Relaxed structures from a DFT study of these cases:
- the reaction NMe3 → C3H9N* (in which the surface's N-Si bond parts; NMe3 = trimethylamine) on amorphous Si3N4 with 4.3 NH2 and 4.3 NH per nm²
- trimethylamine adsorbed on amorphous Si3N4 with 4.3 NH2 and 4.3 NH per nm²

They can include metastable forms and reference structures, such as a clean host or a free molecule. Learned potentials proposed many of the starting structures, and made any amorphous part.

A slab (C3H37N47Si31), relaxed in r2SCAN+rVV10 with the first 39 atoms held:
118
Lattice="10.7284 0 0 0.5929 10.8538 0 0 0 27.5" pbc="T T F"
H 2.188 4.547 6
H 5.754 2.33 6.18
H 10.494 4.26 6.169
H 3.997 7.335 6.398
H 6.981 8.052 6.418
H 3.483 2.948 6.589
H 6.258 10.457 6.727
H 5.228 4.858 6.786
Si 1.007 4.578 6.898
H 1.956 8.568 7.009
H 10.335 1.802 7.178
N 3.734 6.919 7.282
Si 5.192 1.868 7.478
N 3.711 2.662 7.536
N 8.811 6.255 7.483
H 2.967 10.382 7.474
N 5.474 0.144 7.553
H 8.732 0.884 7.606
H 11.187 8.916 7.608
N 0.959 6.191 7.706
Si 7.428 7.49 7.714
N 8.138 0.096 7.828
Si 4.791 5.75 7.882
Si 2.231 7.385 7.867
N 10.335 8.554 8.019
N 1.193 3.546 8.276
Si 10.277 6.88 8.401
N 3.258 10.443 8.433
Si 10.619 2.415 8.501
N 6.178 6.616 8.522
Si 6.696 0.455 8.708
N 6.376 2.136 8.84
Si 2.89 3.427 8.774
Si 9.291 9.658 8.783
Si 8.696 4.95 8.914
N 7.897 8.588 8.904
N 9.094 3.269 8.985
N 3.942 4.813 9.137
N 2.371 7.853 9.543
Si 2.199 0.774 9.615
N 0.479 1.08 9.577
Si 3.507 9.248 9.627
Si 7.554 2.988 9.769
N 9.81 5.954 9.773
N 7.275 4.702 9.924
N 3.052 2.226 10.012
N 5.029 8.664 10.028
Si 6.714 8.968 10.113
Si 6.467 6.224 10.224
N 7.017 10.67 10.296
N 9.582 10.435 10.402
Si 3.936 5.064 10.843
N 3.296 10.522 10.824
Si 10.521 0.104 10.963
Si 1.936 7.05 11.129
N 8.09 2.141 11.194
N 5.047 6.254 11.227
N 7.076 7.63 11.168
Si 7.728 0.402 11.267
N 2.322 5.311 11.313
Si 10.019 5.672 11.426
H 5.561 3.617 11.572
Si 4.734 7.909 11.626
Si 3.604 2.383 11.668
N 4.568 3.75 11.712
N 10.557 4.032 11.712
N 11.086 6.952 11.839
N 0.834 9.522 11.777
N 3.048 7.957 12.144
Si 9.546 2.66 12.15
N 10.538 1.246 12.295
Si 4.176 10.582 12.305
Si 1.427 4.207 12.373
N 8.627 5.8 12.386
N 4.525 1.137 12.457
N 2.189 2.658 12.614
Si 7.889 7.318 12.688
Si 10.53 8.403 12.696
N 5.164 9.228 12.677
H 6.145 9.448 12.787
N 7.26 0.257 12.939
Si 2.067 9.216 12.937
H 8.436 5.047 13.032
N 8.935 8.545 13.086
Si 1.269 1.331 13.305
H 8.166 10.178 13.306
Si 5.938 1.217 13.435
N 2.825 10.703 13.391
H 5.51 3.49 13.513
N 9.017 3.096 13.76
H 7.138 3.203 13.849
H 6.048 6.296 13.779
N 6.188 2.828 13.871
N 6.713 7.043 13.939
N 1.255 4.802 14.004
H 0.944 5.767 14.049
N 0.933 8.597 14.042
H 9.71 3.692 14.205
H 8.89 2.278 14.346
H 2.103 4.716 14.551
H 1.08 7.938 14.788
N 0.982 1.735 14.947
H 7.1 6.95 14.868
H 5.297 9.489 14.894
H 7.059 9.432 15.008
N 5.637 0.515 15.238
H 3.528 0.73 15.232
H 0.71 2.684 15.158
C 6.16 9.89 15.415
H 0.495 1.061 15.52
H 7.704 0.524 15.671
H 4.44 2.203 15.656
C 4.385 1.123 15.776
H 6.857 2.065 16.005
C 6.795 0.982 16.059
H 6.093 9.681 16.486
H 4.302 0.867 16.835
H 6.634 0.658 17.088

A slab (C3H37N47Si31), relaxed in r2SCAN+rVV10 with the first 39 atoms held:
118
Lattice="10.7284 0 0 0.5929 10.8538 0 0 0 27.5" pbc="T T F"
H 2.188 4.547 6
H 5.754 2.33 6.18
H 10.494 4.26 6.169
H 3.997 7.335 6.398
H 6.981 8.052 6.418
H 3.483 2.948 6.589
H 6.258 10.457 6.727
H 5.228 4.858 6.786
Si 1.007 4.578 6.898
H 1.956 8.568 7.009
H 10.335 1.802 7.178
N 3.734 6.919 7.282
Si 5.192 1.868 7.478
N 3.711 2.662 7.536
N 8.811 6.255 7.483
H 2.967 10.382 7.474
N 5.474 0.144 7.553
H 8.732 0.884 7.606
H 11.187 8.916 7.608
N 0.959 6.191 7.706
Si 7.428 7.49 7.714
N 8.138 0.096 7.828
Si 4.791 5.75 7.882
Si 2.231 7.385 7.867
N 10.335 8.554 8.019
N 1.193 3.546 8.276
Si 10.277 6.88 8.401
N 3.258 10.443 8.433
Si 10.619 2.415 8.501
N 6.178 6.616 8.522
Si 6.696 0.455 8.708
N 6.376 2.136 8.84
Si 2.89 3.427 8.774
Si 9.291 9.658 8.783
Si 8.696 4.95 8.914
N 7.897 8.588 8.904
N 9.094 3.269 8.985
N 3.942 4.813 9.137
N 2.371 7.853 9.543
Si 2.265 0.795 9.616
N 0.544 1.141 9.562
Si 3.486 9.26 9.63
Si 7.495 3.03 9.838
N 9.798 5.965 9.787
N 7.275 4.742 9.894
N 3.078 2.264 10
N 4.98 8.624 9.994
Si 6.637 8.919 10.038
Si 6.423 6.202 10.218
N 7.103 10.532 10.342
N 9.648 10.53 10.308
Si 3.917 5.095 10.821
N 3.429 10.559 10.808
Si 10.527 0.272 10.895
Si 1.967 7.067 11.099
N 7.018 7.599 11.114
N 5.01 6.28 11.247
N 2.294 5.343 11.271
Si 10.033 5.747 11.449
N 7.784 2.459 11.458
Si 8.431 10.338 11.502
Si 3.654 2.447 11.625
N 4.635 3.792 11.601
Si 4.713 7.943 11.615
N 0.968 9.685 11.605
N 10.522 4.112 11.816
N 0.386 7.05 11.761
N 3.038 7.997 12.132
N 4.74 1.266 12.241
N 10.478 1.359 12.268
Si 9.428 2.776 12.272
N 8.972 8.862 12.345
Si 4.378 10.704 12.266
Si 1.455 4.259 12.387
Si 10.643 8.576 12.412
Si 6.45 1.766 12.542
H 5.079 4.047 12.474
N 8.724 6.032 12.516
N 2.225 2.7 12.588
Si 7.921 7.521 12.554
N 5.248 9.274 12.601
Si 2.148 9.368 12.832
N 7.385 0.38 12.891
Si 1.265 1.399 13.226
H 8.578 5.327 13.232
N 2.941 10.835 13.316
H 5.864 9.143 13.398
H 7.867 10.67 13.721
N 6.209 2.8 13.883
N 8.997 3.223 13.897
N 0.863 8.812 13.87
N 1.552 4.968 13.96
H 6.84 3.544 14.134
H 1.101 5.865 14.079
N 7.095 7.731 14.056
H 5.303 2.854 14.316
H 8.503 2.506 14.417
H 9.839 3.443 14.42
H 6.394 7.07 14.403
H 3.329 6.939 14.613
H 0.973 8.138 14.613
H 1.318 4.347 14.724
N 0.774 1.819 14.835
H 7.729 7.948 14.815
H 10.692 1.299 15.148
H 3.99 4.737 15.078
H 4.193 8.319 15.316
H 1.514 1.665 15.51
C 3.84 7.302 15.505
N 4.97 6.434 15.801
C 4.526 5.06 15.973
H 5.389 4.414 16.147
H 3.117 7.333 16.342
H 3.839 4.954 16.833
H 6.019 7.923 16.824
C 5.678 6.897 16.98
H 6.548 6.263 17.165
H 5.041 6.882 17.882

A slab (C3H37N47Si31), relaxed in r2SCAN+rVV10 with the first 39 atoms held:
118
Lattice="10.7284 0 0 0.5929 10.8538 0 0 0 27.5" pbc="T T F"
H 2.188 4.547 6
H 5.754 2.33 6.18
H 10.494 4.26 6.169
H 3.997 7.335 6.398
H 6.981 8.052 6.418
H 3.483 2.948 6.589
H 6.258 10.457 6.727
H 5.228 4.858 6.786
Si 1.007 4.578 6.898
H 1.956 8.568 7.009
H 10.335 1.802 7.178
N 3.734 6.919 7.282
Si 5.192 1.868 7.478
N 3.711 2.662 7.536
N 8.811 6.255 7.483
H 2.967 10.382 7.474
N 5.474 0.144 7.553
H 8.732 0.884 7.606
H 11.187 8.916 7.608
N 0.959 6.191 7.706
Si 7.428 7.49 7.714
N 8.138 0.096 7.828
Si 4.791 5.75 7.882
Si 2.231 7.385 7.867
N 10.335 8.554 8.019
N 1.193 3.546 8.276
Si 10.277 6.88 8.401
N 3.258 10.443 8.433
Si 10.619 2.415 8.501
N 6.178 6.616 8.522
Si 6.696 0.455 8.708
N 6.376 2.136 8.84
Si 2.89 3.427 8.774
Si 9.291 9.658 8.783
Si 8.696 4.95 8.914
N 7.897 8.588 8.904
N 9.094 3.269 8.985
N 3.942 4.813 9.137
N 2.371 7.853 9.543
Si 2.264 0.795 9.616
N 0.543 1.14 9.562
Si 3.486 9.26 9.629
Si 7.496 3.029 9.836
N 9.797 5.963 9.783
N 7.273 4.74 9.89
N 3.079 2.262 9.997
N 4.982 8.624 9.991
Si 6.639 8.921 10.036
Si 6.427 6.199 10.217
N 7.105 10.533 10.345
N 9.65 10.526 10.31
Si 3.922 5.091 10.826
N 3.432 10.559 10.807
Si 10.528 0.271 10.897
Si 1.969 7.069 11.102
N 7.024 7.599 11.109
N 5.015 6.279 11.248
N 2.305 5.348 11.303
Si 10.04 5.742 11.442
N 7.786 2.456 11.455
Si 8.433 10.342 11.505
Si 3.649 2.446 11.625
N 4.635 3.786 11.599
Si 4.715 7.944 11.609
N 0.971 9.692 11.618
N 11.109 7.059 11.731
N 10.523 4.102 11.789
N 3.045 7.994 12.138
N 4.74 1.268 12.248
N 10.475 1.355 12.271
Si 9.435 2.778 12.264
Si 4.377 10.705 12.266
Si 1.441 4.26 12.399
Si 10.65 8.57 12.415
N 8.975 8.869 12.358
Si 6.451 1.773 12.538
H 5.102 4.006 12.473
N 8.718 6.019 12.494
Si 7.939 7.517 12.536
N 2.216 2.692 12.581
N 5.254 9.274 12.596
Si 2.147 9.359 12.843
N 7.385 0.386 12.897
Si 1.266 1.391 13.226
H 8.626 5.355 13.255
N 2.944 10.828 13.32
H 5.876 9.149 13.387
H 7.866 10.671 13.723
N 6.203 2.878 13.824
N 9.025 3.225 13.898
N 0.875 8.764 13.875
N 1.343 4.958 13.969
H 4.553 6.052 14.129
N 7.105 7.701 14.05
H 6.96 3.439 14.184
H 1.863 5.796 14.209
H 9.847 3.583 14.375
H 6.497 6.951 14.353
H 8.661 2.46 14.454
H 5.439 2.73 14.463
H 1.026 7.989 14.509
H 1.391 4.288 14.725
N 0.79 1.796 14.844
H 7.728 7.935 14.813
H 4.163 8.345 14.773
H 10.684 1.309 15.146
H 3.865 4.75 15.091
C 4.274 5.76 15.146
H 1.522 1.579 15.511
N 3.269 6.674 15.656
C 3.794 8.025 15.748
H 5.181 5.735 15.782
H 3.004 8.712 16.06
H 4.627 8.099 16.472
H 2.31 5.235 16.833
C 2.759 6.225 16.938
H 1.991 6.916 17.289
H 3.549 6.167 17.708

A slab (C3H37N47Si31), relaxed in r2SCAN+rVV10 with the first 39 atoms held:
118
Lattice="10.7284 0 0 0.5929 10.8538 0 0 0 27.5" pbc="T T F"
H 2.188 4.547 6
H 5.754 2.33 6.18
H 10.494 4.26 6.169
H 3.997 7.335 6.398
H 6.981 8.052 6.418
H 3.483 2.948 6.589
H 6.258 10.457 6.727
H 5.228 4.858 6.786
Si 1.007 4.578 6.898
H 1.956 8.568 7.009
H 10.335 1.802 7.178
N 3.734 6.919 7.282
Si 5.192 1.868 7.478
N 3.711 2.662 7.536
N 8.811 6.255 7.483
H 2.967 10.382 7.474
N 5.474 0.144 7.553
H 8.732 0.884 7.606
H 11.187 8.916 7.608
N 0.959 6.191 7.706
Si 7.428 7.49 7.714
N 8.138 0.096 7.828
Si 4.791 5.75 7.882
Si 2.231 7.385 7.867
N 10.335 8.554 8.019
N 1.193 3.546 8.276
Si 10.277 6.88 8.401
N 3.258 10.443 8.433
Si 10.619 2.415 8.501
N 6.178 6.616 8.522
Si 6.696 0.455 8.708
N 6.376 2.136 8.84
Si 2.89 3.427 8.774
Si 9.291 9.658 8.783
Si 8.696 4.95 8.914
N 7.897 8.588 8.904
N 9.094 3.269 8.985
N 3.942 4.813 9.137
N 2.371 7.853 9.543
Si 2.201 0.774 9.615
N 0.481 1.081 9.576
Si 3.506 9.249 9.629
Si 7.554 2.989 9.769
N 9.802 5.959 9.778
N 7.273 4.702 9.921
N 3.053 2.226 10.011
N 5.029 8.673 10.036
Si 6.718 8.965 10.11
Si 6.467 6.224 10.223
N 7.018 10.669 10.297
N 9.582 10.442 10.398
Si 3.929 5.066 10.842
N 3.298 10.523 10.827
Si 10.52 0.11 10.96
Si 1.931 7.054 11.134
N 8.089 2.144 11.195
N 5.04 6.255 11.215
N 7.079 7.628 11.158
Si 7.728 0.404 11.268
N 2.316 5.315 11.315
Si 10.002 5.681 11.435
H 5.552 3.616 11.553
Si 4.738 7.905 11.624
Si 3.598 2.382 11.668
N 4.562 3.75 11.71
N 10.546 4.042 11.724
N 11.077 6.958 11.843
N 0.834 9.524 11.767
Si 9.54 2.663 12.157
N 3.051 7.961 12.152
N 10.536 1.248 12.294
Si 4.172 10.576 12.313
Si 1.421 4.211 12.377
N 8.604 5.798 12.4
N 4.521 1.134 12.46
N 2.184 2.659 12.614
Si 7.877 7.321 12.7
Si 10.512 8.417 12.685
N 5.18 9.219 12.699
H 6.157 9.497 12.693
N 7.253 0.267 12.94
Si 2.056 9.217 12.938
H 8.506 5.094 13.12
N 8.913 8.573 13.052
Si 1.266 1.332 13.307
H 8.161 10.187 13.307
Si 5.939 1.237 13.431
N 2.823 10.699 13.396
H 5.51 3.511 13.485
N 6.188 2.851 13.847
N 9.017 3.087 13.77
H 7.139 3.225 13.836
H 6.214 6.104 13.793
N 1.257 4.801 14.009
N 6.765 6.934 13.981
N 0.91 8.611 14.036
H 0.942 5.764 14.064
H 9.711 3.676 14.223
H 6.13 7.648 14.301
H 8.881 2.268 14.351
H 2.104 4.712 14.556
H 1.033 7.964 14.797
N 0.984 1.731 14.95
H 5.301 9.556 14.951
H 7.079 9.483 15.07
H 3.54 0.781 15.245
H 0.713 2.681 15.164
N 5.65 0.567 15.253
H 0.495 1.058 15.521
C 6.174 9.949 15.461
H 4.453 2.26 15.642
H 7.719 0.589 15.679
C 4.398 1.183 15.782
H 6.866 2.134 15.988
C 6.809 1.052 16.061
H 6.107 9.757 16.534
H 4.316 0.946 16.844
H 6.653 0.745 17.097

A slab (C3H37N47Si31), relaxed in r2SCAN+rVV10 with the first 39 atoms held:
118
Lattice="10.7284 0 0 0.5929 10.8538 0 0 0 27.5" pbc="T T F"
H 2.188 4.547 6
H 5.754 2.33 6.18
H 10.494 4.26 6.169
H 3.997 7.335 6.398
H 6.981 8.052 6.418
H 3.483 2.948 6.589
H 6.258 10.457 6.727
H 5.228 4.858 6.786
Si 1.007 4.578 6.898
H 1.956 8.568 7.009
H 10.335 1.802 7.178
N 3.734 6.919 7.282
Si 5.192 1.868 7.478
N 3.711 2.662 7.536
N 8.811 6.255 7.483
H 2.967 10.382 7.474
N 5.474 0.144 7.553
H 8.732 0.884 7.606
H 11.187 8.916 7.608
N 0.959 6.191 7.706
Si 7.428 7.49 7.714
N 8.138 0.096 7.828
Si 4.791 5.75 7.882
Si 2.231 7.385 7.867
N 10.335 8.554 8.019
N 1.193 3.546 8.276
Si 10.277 6.88 8.401
N 3.258 10.443 8.433
Si 10.619 2.415 8.501
N 6.178 6.616 8.522
Si 6.696 0.455 8.708
N 6.376 2.136 8.84
Si 2.89 3.427 8.774
Si 9.291 9.658 8.783
Si 8.696 4.95 8.914
N 7.897 8.588 8.904
N 9.094 3.269 8.985
N 3.942 4.813 9.137
N 2.371 7.853 9.543
Si 2.261 0.795 9.616
N 0.539 1.138 9.561
Si 3.484 9.26 9.629
Si 7.496 3.029 9.838
N 9.803 5.959 9.787
N 7.274 4.741 9.891
N 3.078 2.261 9.996
N 4.979 8.624 9.996
Si 6.637 8.918 10.038
Si 6.424 6.199 10.216
N 7.1 10.531 10.345
N 9.642 10.523 10.313
Si 3.917 5.098 10.823
N 3.427 10.56 10.808
Si 10.523 0.267 10.894
Si 1.962 7.071 11.101
N 7.034 7.592 11.1
N 5.013 6.283 11.249
N 2.294 5.349 11.272
Si 10.041 5.743 11.45
N 7.788 2.461 11.459
Si 8.424 10.337 11.509
Si 3.652 2.447 11.621
N 4.631 3.792 11.597
Si 4.701 7.944 11.612
N 0.963 9.682 11.6
N 10.532 4.113 11.834
N 11.108 7.056 11.757
N 3.034 7.998 12.134
N 4.741 1.269 12.24
N 10.478 1.354 12.269
Si 9.435 2.774 12.275
Si 4.378 10.706 12.262
Si 1.47 4.265 12.399
Si 10.641 8.577 12.429
N 8.96 8.863 12.373
Si 6.449 1.774 12.54
H 5.081 4.025 12.476
N 8.725 6.021 12.509
Si 7.923 7.508 12.539
N 2.221 2.693 12.579
N 5.256 9.276 12.591
Si 2.139 9.37 12.83
N 7.383 0.389 12.896
Si 1.268 1.397 13.222
H 8.587 5.324 13.232
N 2.944 10.832 13.316
H 5.81 9.128 13.428
H 7.859 10.675 13.723
N 6.196 2.855 13.841
N 9.005 3.198 13.909
N 0.865 8.813 13.873
N 1.617 4.963 13.967
N 7.038 7.641 14.033
H 1.338 5.924 14.113
H 6.913 3.47 14.191
H 6.397 6.888 14.253
H 8.565 2.437 14.417
H 5.366 2.79 14.405
H 9.85 3.433 14.421
H 1.035 8.15 14.624
H 1.33 4.376 14.739
N 0.786 1.823 14.834
H 7.627 7.803 14.84
H 3.943 8.14 14.902
H 3.718 6.39 15.035
H 10.736 1.268 15.172
H 1.546 1.714 15.496
C 3.731 7.326 15.597
H 2.538 9.616 16.104
N 2.434 7.532 16.222
H 4.546 7.295 16.346
H 2.204 5.51 16.677
C 2.372 8.84 16.853
C 2.156 6.478 17.179
H 1.383 8.991 17.292
H 1.157 6.609 17.598
H 3.127 8.951 17.652
H 2.882 6.47 18.013

A slab (C3H37N47Si31), relaxed in r2SCAN+rVV10 with the first 39 atoms held:
118
Lattice="10.7284 0 0 0.5929 10.8538 0 0 0 27.5" pbc="T T F"
H 2.188 4.547 6
H 5.754 2.33 6.18
H 10.494 4.26 6.169
H 3.997 7.335 6.398
H 6.981 8.052 6.418
H 3.483 2.948 6.589
H 6.258 10.457 6.727
H 5.228 4.858 6.786
Si 1.007 4.578 6.898
H 1.956 8.568 7.009
H 10.335 1.802 7.178
N 3.734 6.919 7.282
Si 5.192 1.868 7.478
N 3.711 2.662 7.536
N 8.811 6.255 7.483
H 2.967 10.382 7.474
N 5.474 0.144 7.553
H 8.732 0.884 7.606
H 11.187 8.916 7.608
N 0.959 6.191 7.706
Si 7.428 7.49 7.714
N 8.138 0.096 7.828
Si 4.791 5.75 7.882
Si 2.231 7.385 7.867
N 10.335 8.554 8.019
N 1.193 3.546 8.276
Si 10.277 6.88 8.401
N 3.258 10.443 8.433
Si 10.619 2.415 8.501
N 6.178 6.616 8.522
Si 6.696 0.455 8.708
N 6.376 2.136 8.84
Si 2.89 3.427 8.774
Si 9.291 9.658 8.783
Si 8.696 4.95 8.914
N 7.897 8.588 8.904
N 9.094 3.269 8.985
N 3.942 4.813 9.137
N 2.371 7.853 9.543
Si 2.254 0.797 9.611
N 0.533 1.134 9.559
Si 3.484 9.26 9.633
Si 7.497 3.03 9.836
N 9.807 5.957 9.786
N 7.27 4.738 9.883
N 3.071 2.261 9.997
N 4.981 8.644 10.036
Si 6.646 8.909 10.043
Si 6.428 6.2 10.217
N 7.097 10.528 10.346
N 9.638 10.516 10.32
Si 3.916 5.104 10.821
N 3.407 10.562 10.806
Si 10.519 0.264 10.898
Si 1.956 7.071 11.108
N 7.052 7.582 11.086
N 5.013 6.285 11.246
N 2.29 5.35 11.27
Si 10.03 5.74 11.449
N 7.789 2.46 11.457
Si 8.416 10.333 11.515
Si 3.65 2.451 11.619
N 4.629 3.795 11.594
Si 4.708 7.94 11.639
N 0.951 9.676 11.614
N 10.532 4.112 11.837
N 11.1 7.055 11.771
N 4.737 1.268 12.231
N 3.033 7.992 12.153
Si 4.375 10.705 12.241
N 10.482 1.354 12.268
Si 9.433 2.774 12.278
Si 1.468 4.265 12.4
Si 10.615 8.576 12.435
N 8.933 8.86 12.387
Si 6.448 1.776 12.536
H 5.083 4.038 12.466
N 8.693 5.99 12.483
N 2.225 2.695 12.586
Si 7.902 7.487 12.561
N 5.276 9.281 12.618
Si 2.134 9.364 12.835
N 7.386 0.397 12.902
Si 1.268 1.396 13.221
H 8.654 5.352 13.27
N 2.946 10.825 13.314
H 5.428 9.166 13.616
H 7.813 10.663 13.708
N 6.198 2.847 13.846
N 9.003 3.185 13.914
N 0.851 8.821 13.883
N 1.616 4.98 13.961
H 1.28 5.927 14.067
N 7.108 7.436 14.074
H 6.895 3.503 14.159
H 5.324 2.869 14.344
H 6.62 6.593 14.336
H 8.546 2.428 14.411
H 9.85 3.398 14.433
H 0.945 8.157 14.637
H 6.74 8.241 14.562
H 1.342 4.405 14.746
N 0.788 1.819 14.834
H 4.128 0.398 15.185
H 10.75 1.253 15.179
H 3.69 9.166 15.409
H 1.552 1.735 15.494
H 5.811 0.648 15.689
C 4.881 0.128 15.927
N 5.686 9.541 15.906
H 4.581 7.762 16.032
C 4.431 8.838 16.14
H 7.626 9.658 16.689
H 4.536 0.473 16.918
H 6.844 8.084 16.872
C 6.678 9.161 16.903
H 4.03 9.034 17.15
H 6.36 9.439 17.922

A slab (H28N46Si31), relaxed in r2SCAN+rVV10 with the first 39 atoms held:
105
Lattice="10.7284 0 0 0.5929 10.8538 0 0 0 27.5" pbc="T T F"
H 2.188 4.547 6
H 5.754 2.33 6.18
H 10.494 4.26 6.169
H 3.997 7.335 6.398
H 6.981 8.052 6.418
H 3.483 2.948 6.589
H 6.258 10.457 6.727
H 5.228 4.858 6.786
Si 1.007 4.578 6.898
H 1.956 8.568 7.009
H 10.335 1.802 7.178
N 3.734 6.919 7.282
Si 5.192 1.868 7.478
N 3.711 2.662 7.536
N 8.811 6.255 7.483
H 2.967 10.382 7.474
N 5.474 0.144 7.553
H 8.732 0.884 7.606
H 11.187 8.916 7.608
N 0.959 6.191 7.706
Si 7.428 7.49 7.714
N 8.138 0.096 7.828
Si 4.791 5.75 7.882
Si 2.231 7.385 7.867
N 10.335 8.554 8.019
N 1.193 3.546 8.276
Si 10.277 6.88 8.401
N 3.258 10.443 8.433
Si 10.619 2.415 8.501
N 6.178 6.616 8.522
Si 6.696 0.455 8.708
N 6.376 2.136 8.84
Si 2.89 3.427 8.774
Si 9.291 9.658 8.783
Si 8.696 4.95 8.914
N 7.897 8.588 8.904
N 9.094 3.269 8.985
N 3.942 4.813 9.137
N 2.371 7.853 9.543
Si 2.17 0.792 9.596
N 0.461 1.082 9.571
Si 3.471 9.252 9.637
Si 7.544 2.977 9.784
N 9.815 5.951 9.782
N 7.285 4.707 9.925
N 3.05 2.229 10.01
N 5.02 8.75 10.108
Si 6.722 8.998 10.099
Si 6.459 6.201 10.214
N 7.033 10.671 10.271
N 9.601 10.376 10.4
Si 3.978 5.023 10.846
N 3.144 10.5 10.816
Si 10.52 0.08 10.979
N 8.124 2.094 11.146
N 5.051 6.249 11.233
Si 1.998 7.023 11.151
N 7 7.662 11.201
Si 7.737 0.366 11.284
N 2.362 5.291 11.321
Si 10.034 5.635 11.433
N 4.676 3.681 11.612
Si 4.839 7.93 11.65
Si 3.667 2.353 11.654
N 10.567 4.01 11.777
N 0.398 6.901 11.846
N 0.823 9.492 11.838
Si 9.5 2.632 12.157
N 3.117 7.976 12.183
N 4.505 1.033 12.317
N 10.535 1.235 12.297
H 5.346 3.842 12.347
Si 4.002 10.616 12.268
Si 1.465 4.175 12.391
N 8.632 5.795 12.394
N 2.233 2.623 12.613
Si 7.832 7.255 12.682
Si 10.608 8.313 12.703
N 5.207 9.389 12.781
N 7.317 0.058 12.869
H 8.421 4.977 12.97
Si 2.061 9.197 12.999
N 8.982 8.415 13.105
Si 5.725 0.155 13.206
H 8.626 9.4 13.198
Si 1.235 1.362 13.328
N 2.763 10.705 13.445
N 8.696 3.084 13.621
H 5.014 9.032 13.717
H 8.029 2.377 13.915
H 6.103 6.216 13.909
N 6.632 7.078 13.923
N 1.361 4.788 14.016
H 0.991 5.727 14.085
N 0.953 8.502 14.077
H 9.305 3.321 14.395
H 2.238 4.751 14.522
H 1.112 7.846 14.824
N 5.405 0.365 14.859
N 0.874 1.862 14.915
H 6.956 7.253 14.864
H 0.822 2.86 15.074
H 4.488 0.565 15.224
H 0.197 1.348 15.457
H 6.092 0.165 15.565
